Relaxed structures from a DFT study of SiH2(NHtBu)2 adsorbed on Si(100)-(2×1), with one F on each dimer atom

They can include metastable forms and reference structures, such as a clean host or a free molecule. Learned potentials proposed many of the starting structures, and made any amorphous part.

A slab (C8F16H54N2Si113), relaxed in r2SCAN+rVV10 with the first 64 atoms held:
193
Lattice="15.3747 0 0 0 15.3747 0 0 0 34" pbc="T T F"
H 1.139 0 5.004
H 2.704 0 5.004
H 4.983 0 5.004
H 6.548 0 5.004
H 8.826 0 5.004
H 10.392 0 5.004
H 12.67 0 5.004
H 14.236 0 5.004
H 1.137 3.844 5
H 2.707 3.844 5
H 4.98 3.844 5
H 6.551 3.844 5
H 8.824 3.844 5
H 10.394 3.844 5
H 12.668 3.844 5
H 14.238 3.844 5
H 1.139 7.687 5.004
H 2.704 7.687 5.004
H 4.983 7.687 5.004
H 6.548 7.687 5.004
H 8.826 7.687 5.004
H 10.392 7.687 5.004
H 12.67 7.687 5.004
H 14.236 7.687 5.004
H 1.137 11.531 5
H 2.707 11.531 5
H 4.98 11.531 5
H 6.551 11.531 5
H 8.824 11.531 5
H 10.394 11.531 5
H 12.668 11.531 5
H 14.238 11.531 5
Si 0 0 5.927
Si 3.844 0 5.927
Si 7.687 0 5.927
Si 11.531 0 5.927
Si 0 3.844 5.927
Si 3.844 3.844 5.927
Si 7.687 3.844 5.927
Si 11.531 3.844 5.927
Si 0 7.687 5.927
Si 3.844 7.687 5.927
Si 7.687 7.687 5.927
Si 11.531 7.687 5.927
Si 0 11.531 5.927
Si 3.844 11.531 5.927
Si 7.687 11.531 5.927
Si 11.531 11.531 5.927
Si 0 1.922 7.286
Si 3.844 1.922 7.286
Si 7.687 1.922 7.286
Si 11.531 1.922 7.286
Si 0 5.766 7.286
Si 3.844 5.766 7.286
Si 7.687 5.766 7.286
Si 11.531 5.766 7.286
Si 0 9.609 7.286
Si 3.844 9.609 7.286
Si 7.687 9.609 7.286
Si 11.531 9.609 7.286
Si 0 13.453 7.286
Si 3.844 13.453 7.286
Si 7.687 13.453 7.286
Si 11.531 13.453 7.286
Si 5.765 1.95 8.644
Si 9.609 1.949 8.643
Si 1.923 1.951 8.643
Si 13.452 1.952 8.641
Si 1.923 5.737 8.645
Si 5.764 5.736 8.646
Si 9.609 5.738 8.643
Si 13.453 5.738 8.643
Si 1.923 9.638 8.644
Si 5.765 9.639 8.646
Si 9.609 9.637 8.644
Si 13.452 9.636 8.643
Si 1.923 13.426 8.643
Si 5.765 13.426 8.645
Si 9.61 13.423 8.641
Si 13.452 13.424 8.641
Si 1.924 0.002 9.929
Si 5.764 0.001 9.934
Si 13.449 0.001 9.923
Si 1.923 7.688 9.932
Si 5.765 7.688 9.933
Si 9.609 7.687 9.932
Si 13.453 7.687 9.932
Si 9.612 15.372 9.927
Si 1.924 3.843 10.073
Si 5.762 3.842 10.074
Si 9.609 3.844 10.068
Si 13.453 3.845 10.069
Si 1.925 11.533 10.071
Si 5.765 11.534 10.074
Si 9.608 11.531 10.071
Si 13.451 11.53 10.068
Si 15.37 0.003 11.243
Si 3.841 0.007 11.264
Si 11.532 0 11.257
Si 0 7.687 11.261
Si 3.844 7.688 11.262
Si 7.687 7.687 11.261
Si 11.531 7.688 11.259
Si 7.692 15.369 11.252
Si 0 3.842 11.461
Si 3.842 3.834 11.474
Si 7.688 3.842 11.46
Si 11.531 3.843 11.46
Si -0.001 11.532 11.457
Si 3.844 11.541 11.47
Si 7.687 11.536 11.466
Si 11.53 11.533 11.462
Si 0.002 1.835 12.718
Si 7.691 1.835 12.715
Si 11.531 1.842 12.727
Si 0.001 5.843 12.73
Si 3.843 5.843 12.732
Si 7.687 5.842 12.73
Si 11.531 5.844 12.729
Si 0 9.533 12.728
Si 3.844 9.534 12.731
Si 7.687 9.532 12.729
Si 11.53 9.531 12.729
Si 3.846 13.547 12.738
Si 7.685 13.538 12.735
Si 11.531 13.534 12.73
Si 15.372 13.539 12.71
Si 3.836 1.833 12.752
Si 5.775 1.219 13.937
Si 9.609 1.215 13.93
Si 13.456 1.212 13.925
Si 1.921 6.479 13.935
Si 5.765 6.476 13.935
Si 9.609 6.476 13.932
Si 13.453 6.477 13.932
Si 1.922 8.9 13.933
Si 5.765 8.898 13.934
Si 9.608 8.898 13.932
Si 13.453 8.899 13.931
Si 1.911 14.159 13.93
Si 9.611 14.167 13.935
Si 13.457 14.167 13.925
Si 1.905 1.214 13.961
Si 5.767 14.162 13.959
F 9.618 1.791 15.427
F 13.459 1.759 15.432
F 1.811 1.878 15.414
F 5.852 1.911 15.383
F 1.921 5.934 15.442
F 5.767 5.928 15.441
F 9.609 5.927 15.438
F 13.451 5.93 15.438
F 5.766 9.448 15.44
F 9.608 9.447 15.438
F 13.454 9.448 15.437
F 1.921 9.452 15.438
F 1.852 13.46 15.379
F 5.79 13.492 15.415
F 9.628 13.603 15.436
F 13.472 13.618 15.432
H 3.891 0.114 15.821
H 7.441 0.323 16.504
H 2.075 14.373 17.21
Si 3.926 0.425 17.314
H 7.704 14.174 17.369
H 3.958 1.893 17.457
C 7.673 15.26 17.478
H 6.361 2.299 17.685
H 8.666 0.23 17.774
N 2.47 15.074 17.817
N 5.293 15.152 18.112
H 5.283 14.14 18.154
H 15.373 0.52 18.436
H 0.049 14.125 18.42
C 6.611 0.297 18.505
C 6.57 1.815 18.638
H 7.537 2.174 18.993
C 0.344 15.015 18.982
C 1.862 15.06 19.156
H 1.929 1.844 19.358
H 5.806 2.121 19.355
H 2.083 12.915 19.399
H 6.979 13.965 19.799
C 2.259 0.957 19.901
C 2.334 13.831 19.94
C 6.965 15.056 19.863
H 3.343 1.011 20.033
H 15.216 14.981 19.951
H 3.417 13.865 20.074
H 7.951 0.011 20.194
H 6.227 15.347 20.613
H 1.804 0.966 20.893
H 1.865 13.783 20.926

A slab (C8F16H54N2Si113), relaxed in r2SCAN+rVV10 with the first 64 atoms held:
193
Lattice="15.3747 0 0 0 15.3747 0 0 0 34" pbc="T T F"
H 1.139 0 5.004
H 2.704 0 5.004
H 4.983 0 5.004
H 6.548 0 5.004
H 8.826 0 5.004
H 10.392 0 5.004
H 12.67 0 5.004
H 14.236 0 5.004
H 1.137 3.844 5
H 2.707 3.844 5
H 4.98 3.844 5
H 6.551 3.844 5
H 8.824 3.844 5
H 10.394 3.844 5
H 12.668 3.844 5
H 14.238 3.844 5
H 1.139 7.687 5.004
H 2.704 7.687 5.004
H 4.983 7.687 5.004
H 6.548 7.687 5.004
H 8.826 7.687 5.004
H 10.392 7.687 5.004
H 12.67 7.687 5.004
H 14.236 7.687 5.004
H 1.137 11.531 5
H 2.707 11.531 5
H 4.98 11.531 5
H 6.551 11.531 5
H 8.824 11.531 5
H 10.394 11.531 5
H 12.668 11.531 5
H 14.238 11.531 5
Si 0 0 5.927
Si 3.844 0 5.927
Si 7.687 0 5.927
Si 11.531 0 5.927
Si 0 3.844 5.927
Si 3.844 3.844 5.927
Si 7.687 3.844 5.927
Si 11.531 3.844 5.927
Si 0 7.687 5.927
Si 3.844 7.687 5.927
Si 7.687 7.687 5.927
Si 11.531 7.687 5.927
Si 0 11.531 5.927
Si 3.844 11.531 5.927
Si 7.687 11.531 5.927
Si 11.531 11.531 5.927
Si 0 1.922 7.286
Si 3.844 1.922 7.286
Si 7.687 1.922 7.286
Si 11.531 1.922 7.286
Si 0 5.766 7.286
Si 3.844 5.766 7.286
Si 7.687 5.766 7.286
Si 11.531 5.766 7.286
Si 0 9.609 7.286
Si 3.844 9.609 7.286
Si 7.687 9.609 7.286
Si 11.531 9.609 7.286
Si 0 13.453 7.286
Si 3.844 13.453 7.286
Si 7.687 13.453 7.286
Si 11.531 13.453 7.286
Si 9.61 1.95 8.642
Si 1.923 1.951 8.644
Si 5.765 1.951 8.644
Si 13.452 1.951 8.641
Si 1.924 5.737 8.646
Si 5.764 5.737 8.646
Si 9.61 5.739 8.642
Si 13.453 5.739 8.643
Si 1.923 9.639 8.645
Si 5.765 9.639 8.645
Si 9.609 9.637 8.644
Si 13.452 9.636 8.643
Si 1.924 13.428 8.645
Si 5.763 13.428 8.645
Si 9.611 13.421 8.64
Si 13.451 13.423 8.64
Si 1.927 0.004 9.933
Si 5.76 0.004 9.933
Si 1.923 7.688 9.932
Si 5.765 7.688 9.933
Si 9.608 7.687 9.932
Si 13.454 7.687 9.932
Si 9.617 15.371 9.922
Si 13.447 15.373 9.923
Si 1.927 3.842 10.075
Si 5.76 3.842 10.075
Si 9.61 3.845 10.067
Si 13.453 3.845 10.068
Si 1.925 11.534 10.072
Si 5.764 11.534 10.073
Si 9.609 11.531 10.071
Si 13.451 11.53 10.068
Si 7.694 15.367 11.238
Si 15.369 15.372 11.24
Si 3.843 0.016 11.275
Si 0.001 7.687 11.261
Si 3.844 7.689 11.263
Si 7.687 7.686 11.261
Si 11.531 7.687 11.259
Si 11.532 15.373 11.259
Si 0 3.843 11.458
Si 3.843 3.831 11.482
Si 7.688 3.843 11.456
Si 11.532 3.843 11.46
Si -0.001 11.531 11.457
Si 3.846 11.543 11.471
Si 7.687 11.534 11.463
Si 11.531 11.533 11.463
Si -0.001 1.834 12.708
Si 7.693 1.83 12.697
Si 11.534 1.843 12.728
Si 0.001 5.842 12.73
Si 3.844 5.844 12.732
Si 7.686 5.841 12.731
Si 11.531 5.843 12.729
Si 0 9.532 12.729
Si 3.844 9.536 12.732
Si 7.687 9.532 12.73
Si 11.531 9.531 12.729
Si -0.001 13.536 12.712
Si 7.686 13.541 12.723
Si 11.531 13.532 12.735
Si 3.848 13.55 12.741
Si 3.843 1.837 12.779
Si 9.606 1.216 13.921
Si 13.459 1.211 13.924
Si 1.922 6.479 13.935
Si 5.766 6.477 13.936
Si 9.609 6.476 13.932
Si 13.453 6.477 13.932
Si 1.922 8.901 13.934
Si 5.766 8.899 13.934
Si 9.609 8.897 13.932
Si 13.453 8.898 13.932
Si 1.912 14.155 13.935
Si 9.606 14.17 13.931
Si 13.459 14.166 13.928
Si 1.893 1.208 13.958
Si 5.799 1.227 13.952
Si 5.774 14.164 13.953
F 1.75 1.844 15.423
F 9.598 1.783 15.421
F 13.469 1.761 15.43
F 5.933 1.949 15.374
F 1.92 5.932 15.441
F 5.766 5.931 15.443
F 9.611 5.928 15.438
F 13.453 5.928 15.438
F 5.767 9.449 15.44
F 9.609 9.447 15.438
F 13.453 9.447 15.438
F 1.92 9.45 15.44
F 5.811 13.449 15.393
F 1.856 13.476 15.387
F 9.597 13.622 15.438
F 13.473 13.619 15.435
H 3.661 0.036 15.968
H 3.999 2.134 17.144
H 7.948 0.706 17.223
H 0.626 14.516 17.214
Si 3.921 0.67 17.323
H 5.594 14.419 17.298
H 2.863 13.321 17.587
N 5.422 15.33 17.696
H 7.919 14.402 17.795
C 7.809 0.072 18.101
H 6.398 2.419 18.201
C 0.526 14.631 18.293
N 2.629 0.511 18.43
H 15.327 0.166 18.49
H 2.102 1.364 18.566
C 6.425 0.311 18.709
C 2.706 13.45 18.66
H 15.332 13.782 18.678
H 8.6 0.298 18.819
H 2.162 12.577 19.022
C 1.907 14.717 18.953
C 6.274 1.783 19.079
H 3.678 13.481 19.154
H 5.291 1.981 19.515
H 6.327 13.758 19.704
H 7.028 2.06 19.817
C 6.249 14.818 19.959
H 5.267 14.993 20.403
C 1.74 14.879 20.465
H 1.19 0.421 20.695
H 7.013 15.044 20.707
H 1.187 14.038 20.889
H 2.715 14.936 20.951

A slab (C8F16H54N2Si113), relaxed in r2SCAN+rVV10 with the first 64 atoms held:
193
Lattice="15.3747 0 0 0 15.3747 0 0 0 34" pbc="T T F"
H 1.139 0 5.004
H 2.704 0 5.004
H 4.983 0 5.004
H 6.548 0 5.004
H 8.826 0 5.004
H 10.392 0 5.004
H 12.67 0 5.004
H 14.236 0 5.004
H 1.137 3.844 5
H 2.707 3.844 5
H 4.98 3.844 5
H 6.551 3.844 5
H 8.824 3.844 5
H 10.394 3.844 5
H 12.668 3.844 5
H 14.238 3.844 5
H 1.139 7.687 5.004
H 2.704 7.687 5.004
H 4.983 7.687 5.004
H 6.548 7.687 5.004
H 8.826 7.687 5.004
H 10.392 7.687 5.004
H 12.67 7.687 5.004
H 14.236 7.687 5.004
H 1.137 11.531 5
H 2.707 11.531 5
H 4.98 11.531 5
H 6.551 11.531 5
H 8.824 11.531 5
H 10.394 11.531 5
H 12.668 11.531 5
H 14.238 11.531 5
Si 0 0 5.927
Si 3.844 0 5.927
Si 7.687 0 5.927
Si 11.531 0 5.927
Si 0 3.844 5.927
Si 3.844 3.844 5.927
Si 7.687 3.844 5.927
Si 11.531 3.844 5.927
Si 0 7.687 5.927
Si 3.844 7.687 5.927
Si 7.687 7.687 5.927
Si 11.531 7.687 5.927
Si 0 11.531 5.927
Si 3.844 11.531 5.927
Si 7.687 11.531 5.927
Si 11.531 11.531 5.927
Si 0 1.922 7.286
Si 3.844 1.922 7.286
Si 7.687 1.922 7.286
Si 11.531 1.922 7.286
Si 0 5.766 7.286
Si 3.844 5.766 7.286
Si 7.687 5.766 7.286
Si 11.531 5.766 7.286
Si 0 9.609 7.286
Si 3.844 9.609 7.286
Si 7.687 9.609 7.286
Si 11.531 9.609 7.286
Si 0 13.453 7.286
Si 3.844 13.453 7.286
Si 7.687 13.453 7.286
Si 11.531 13.453 7.286
Si 13.454 1.949 8.642
Si 1.921 1.95 8.641
Si 5.766 1.951 8.644
Si 9.609 1.952 8.643
Si 1.921 5.739 8.642
Si 5.767 5.737 8.646
Si 9.607 5.737 8.646
Si 13.454 5.738 8.642
Si 1.922 9.636 8.643
Si 5.766 9.639 8.645
Si 9.608 9.639 8.645
Si 13.453 9.636 8.644
Si 1.92 13.421 8.64
Si 5.768 13.428 8.645
Si 9.606 13.428 8.645
Si 13.455 13.421 8.64
Si 5.771 0.004 9.933
Si 9.604 0.005 9.932
Si 1.923 7.687 9.932
Si 5.766 7.688 9.933
Si 9.608 7.688 9.933
Si 13.452 7.687 9.932
Si 1.914 15.371 9.922
Si 13.46 15.37 9.922
Si 1.921 3.845 10.067
Si 5.77 3.842 10.075
Si 9.603 3.842 10.075
Si 13.454 3.845 10.067
Si 1.921 11.53 10.069
Si 5.768 11.534 10.073
Si 9.607 11.534 10.072
Si 13.453 11.53 10.07
Si 3.836 15.368 11.237
Si 11.538 15.365 11.237
Si 0 -0.001 11.261
Si 7.688 0.021 11.274
Si 0 7.687 11.259
Si 3.844 7.686 11.261
Si 7.687 7.691 11.263
Si 11.53 7.685 11.261
Si 0 3.842 11.461
Si 3.842 3.843 11.456
Si 7.686 3.831 11.482
Si 11.532 3.843 11.455
Si 0 11.532 11.463
Si 3.843 11.532 11.46
Si 7.687 11.544 11.471
Si 11.53 11.532 11.461
Si 0.001 1.843 12.733
Si 3.839 1.831 12.697
Si 11.538 1.83 12.695
Si 0 5.843 12.729
Si 3.845 5.841 12.73
Si 7.687 5.845 12.732
Si 11.53 5.84 12.731
Si 0 9.53 12.729
Si 3.844 9.532 12.729
Si 7.687 9.536 12.733
Si 11.53 9.531 12.729
Si 0 13.531 12.735
Si 3.844 13.538 12.717
Si 11.53 13.536 12.721
Si 7.689 13.554 12.736
Si 7.688 1.84 12.784
Si 1.93 1.211 13.925
Si 9.647 1.218 13.949
Si 13.446 1.211 13.923
Si 1.922 6.476 13.932
Si 5.765 6.478 13.935
Si 9.609 6.477 13.935
Si 13.453 6.475 13.932
Si 1.922 8.897 13.932
Si 5.765 8.899 13.934
Si 9.609 8.899 13.934
Si 13.452 8.897 13.932
Si 1.927 14.166 13.93
Si 5.758 14.161 13.941
Si 9.617 14.161 13.946
Si 13.449 14.166 13.93
Si 5.731 1.222 13.956
F 1.945 1.766 15.429
F 13.428 1.766 15.428
F 5.56 1.929 15.386
F 9.802 1.891 15.393
F 1.921 5.927 15.438
F 5.765 5.931 15.441
F 9.609 5.929 15.442
F 13.454 5.927 15.438
F 1.922 9.446 15.438
F 5.764 9.448 15.441
F 9.612 9.449 15.44
F 13.452 9.446 15.437
F 5.726 13.448 15.377
F 9.646 13.474 15.399
F 1.934 13.615 15.436
F 13.438 13.619 15.438
H 7.358 0.145 15.941
H 4.419 14.951 16.789
H 7.884 2.23 17.081
H 11.604 0.431 17.317
Si 7.628 0.79 17.291
H 9.114 14.368 17.331
H 6.366 13.561 17.698
N 9.01 15.284 17.745
H 3.616 0.76 17.83
C 4.109 15.159 17.814
H 11.414 14.134 17.876
H 3.378 14.402 18.108
C 11.392 15.182 18.188
N 6.273 0.826 18.335
H 10.208 2.271 18.28
H 5.847 1.744 18.383
C 6.019 13.798 18.706
C 5.326 15.156 18.748
C 10.025 0.168 18.775
H 12.188 15.331 18.922
H 5.321 13.016 19.007
C 10.002 1.646 19.15
H 6.876 13.781 19.38
H 9.03 1.932 19.561
H 9.72 13.628 19.751
H 10.758 1.847 19.91
C 9.746 14.688 20.015
C 4.87 0.081 20.177
H 4.393 1.062 20.23
H 8.78 14.956 20.446
H 4.149 14.711 20.52
H 10.517 14.831 20.775
H 5.725 0.079 20.855

A slab (C8F16H54N2Si113), relaxed in r2SCAN+rVV10 with the first 64 atoms held:
193
Lattice="15.3747 0 0 0 15.3747 0 0 0 34" pbc="T T F"
H 1.139 0 5.004
H 2.704 0 5.004
H 4.983 0 5.004
H 6.548 0 5.004
H 8.826 0 5.004
H 10.392 0 5.004
H 12.67 0 5.004
H 14.236 0 5.004
H 1.137 3.844 5
H 2.707 3.844 5
H 4.98 3.844 5
H 6.551 3.844 5
H 8.824 3.844 5
H 10.394 3.844 5
H 12.668 3.844 5
H 14.238 3.844 5
H 1.139 7.687 5.004
H 2.704 7.687 5.004
H 4.983 7.687 5.004
H 6.548 7.687 5.004
H 8.826 7.687 5.004
H 10.392 7.687 5.004
H 12.67 7.687 5.004
H 14.236 7.687 5.004
H 1.137 11.531 5
H 2.707 11.531 5
H 4.98 11.531 5
H 6.551 11.531 5
H 8.824 11.531 5
H 10.394 11.531 5
H 12.668 11.531 5
H 14.238 11.531 5
Si 0 0 5.927
Si 3.844 0 5.927
Si 7.687 0 5.927
Si 11.531 0 5.927
Si 0 3.844 5.927
Si 3.844 3.844 5.927
Si 7.687 3.844 5.927
Si 11.531 3.844 5.927
Si 0 7.687 5.927
Si 3.844 7.687 5.927
Si 7.687 7.687 5.927
Si 11.531 7.687 5.927
Si 0 11.531 5.927
Si 3.844 11.531 5.927
Si 7.687 11.531 5.927
Si 11.531 11.531 5.927
Si 0 1.922 7.286
Si 3.844 1.922 7.286
Si 7.687 1.922 7.286
Si 11.531 1.922 7.286
Si 0 5.766 7.286
Si 3.844 5.766 7.286
Si 7.687 5.766 7.286
Si 11.531 5.766 7.286
Si 0 9.609 7.286
Si 3.844 9.609 7.286
Si 7.687 9.609 7.286
Si 11.531 9.609 7.286
Si 0 13.453 7.286
Si 3.844 13.453 7.286
Si 7.687 13.453 7.286
Si 11.531 13.453 7.286
Si 9.61 1.95 8.642
Si 1.923 1.951 8.643
Si 5.765 1.951 8.644
Si 13.451 1.95 8.641
Si 1.924 5.736 8.646
Si 5.764 5.736 8.646
Si 9.61 5.738 8.642
Si 13.453 5.738 8.643
Si 1.923 9.638 8.645
Si 5.765 9.638 8.645
Si 9.609 9.636 8.644
Si 13.452 9.636 8.643
Si 1.924 13.428 8.645
Si 5.763 13.427 8.645
Si 9.611 13.421 8.64
Si 13.451 13.422 8.64
Si 1.927 0.004 9.933
Si 5.76 0.004 9.933
Si 1.923 7.688 9.932
Si 5.765 7.688 9.933
Si 9.608 7.687 9.932
Si 13.453 7.687 9.932
Si 9.617 15.37 9.922
Si 13.446 15.373 9.922
Si 1.927 3.842 10.075
Si 5.76 3.841 10.076
Si 9.61 3.844 10.067
Si 13.453 3.845 10.068
Si 1.925 11.533 10.072
Si 5.764 11.533 10.072
Si 9.609 11.53 10.07
Si 13.451 11.529 10.068
Si 7.694 15.367 11.238
Si 15.368 15.371 11.239
Si 3.843 0.017 11.275
Si 0.001 7.686 11.261
Si 3.844 7.689 11.262
Si 7.687 7.685 11.261
Si 11.531 7.687 11.259
Si 11.532 15.373 11.26
Si 0 3.842 11.458
Si 3.843 3.83 11.483
Si 7.688 3.843 11.457
Si 11.531 3.842 11.461
Si -0.001 11.53 11.457
Si 3.845 11.542 11.47
Si 7.687 11.533 11.462
Si 11.531 11.532 11.463
Si 7.693 1.829 12.697
Si 11.533 1.843 12.73
Si 15.372 1.833 12.706
Si 0.001 5.841 12.73
Si 3.844 5.844 12.732
Si 7.686 5.84 12.731
Si 11.531 5.843 12.729
Si 0 9.532 12.729
Si 3.844 9.535 12.732
Si 7.687 9.531 12.729
Si 11.531 9.53 12.729
Si 3.847 13.55 12.738
Si 7.687 13.539 12.721
Si 11.531 13.531 12.735
Si 15.373 13.536 12.71
Si 3.843 1.837 12.782
Si 9.605 1.214 13.922
Si 13.46 1.209 13.925
Si 1.922 6.479 13.935
Si 5.765 6.477 13.936
Si 9.609 6.475 13.932
Si 13.453 6.476 13.932
Si 1.922 8.9 13.934
Si 5.766 8.899 13.934
Si 9.609 8.897 13.932
Si 13.453 8.897 13.932
Si 1.912 14.153 13.933
Si 9.605 14.168 13.931
Si 13.459 14.164 13.928
Si 1.891 1.207 13.958
Si 5.799 1.221 13.953
Si 5.774 14.16 13.95
F 9.594 1.776 15.424
F 13.471 1.759 15.431
F 1.741 1.851 15.419
F 5.939 1.928 15.382
F 1.92 5.932 15.441
F 5.766 5.931 15.442
F 9.611 5.927 15.438
F 13.453 5.928 15.438
F 1.92 9.45 15.439
F 5.767 9.45 15.439
F 9.609 9.447 15.437
F 13.453 9.446 15.437
F 5.811 13.447 15.39
F 1.858 13.464 15.381
F 9.595 13.619 15.438
F 13.473 13.617 15.435
H 3.631 0.036 15.955
H 4 2.133 17.124
H 0.589 14.587 17.116
H 7.902 0.636 17.258
Si 3.884 0.673 17.312
H 5.52 14.385 17.313
H 2.779 13.347 17.607
N 5.36 15.298 17.712
H 7.842 14.332 17.826
C 7.746 0.002 18.134
H 6.372 2.371 18.225
C 0.444 14.724 18.189
H 15.259 0.275 18.344
N 2.569 0.556 18.399
H 2.059 1.424 18.506
H 15.213 13.894 18.56
C 6.361 0.263 18.732
C 2.579 13.499 18.67
H 8.534 0.213 18.859
C 1.797 14.788 18.906
H 2 12.644 19.022
C 6.23 1.736 19.101
H 3.529 13.518 19.205
H 5.246 1.949 19.529
H 6.226 13.711 19.724
H 6.981 2.001 19.847
C 6.162 14.771 19.98
C 1.569 14.98 20.408
H 5.179 14.96 20.416
H 1.032 0.537 20.599
H 6.923 14.986 20.734
H 0.978 14.159 20.82
H 2.524 15.023 20.934

The free adsorbate (C8H22N2Si), relaxed in r2SCAN+rVV10:
33
C8H22N2Si
Si -0.272 0.515 -1.293
H -0.308 1.972 -1.019
H -0.136 0.33 -2.768
C 3.232 -0.328 -1.385
C 2.41 0.27 -0.236
C 2.502 1.792 -0.281
C 2.956 -0.234 1.1
N 1.003 -0.144 -0.337
H 4.284 -0.041 -1.311
H 3.176 -1.419 -1.367
H 2.848 0.015 -2.347
H 1.889 2.241 0.502
H 3.538 2.104 -0.134
H 2.168 2.186 -1.243
H 4.01 0.028 1.218
H 2.872 -1.322 1.162
H 2.391 0.198 1.928
H 0.918 -1.147 -0.216
C -2.187 0.831 1.19
C -2.46 -0.407 0.339
C -3.956 -0.505 0.038
C -2.005 -1.66 1.096
N -1.741 -0.284 -0.936
H -1.12 0.928 1.403
H -2.522 1.734 0.677
H -2.714 0.753 2.142
H -4.296 0.383 -0.496
H -4.166 -1.381 -0.582
H -4.533 -0.602 0.96
H -0.945 -1.585 1.344
H -2.155 -2.551 0.483
H -2.567 -1.787 2.025
H -2.116 -0.881 -1.658
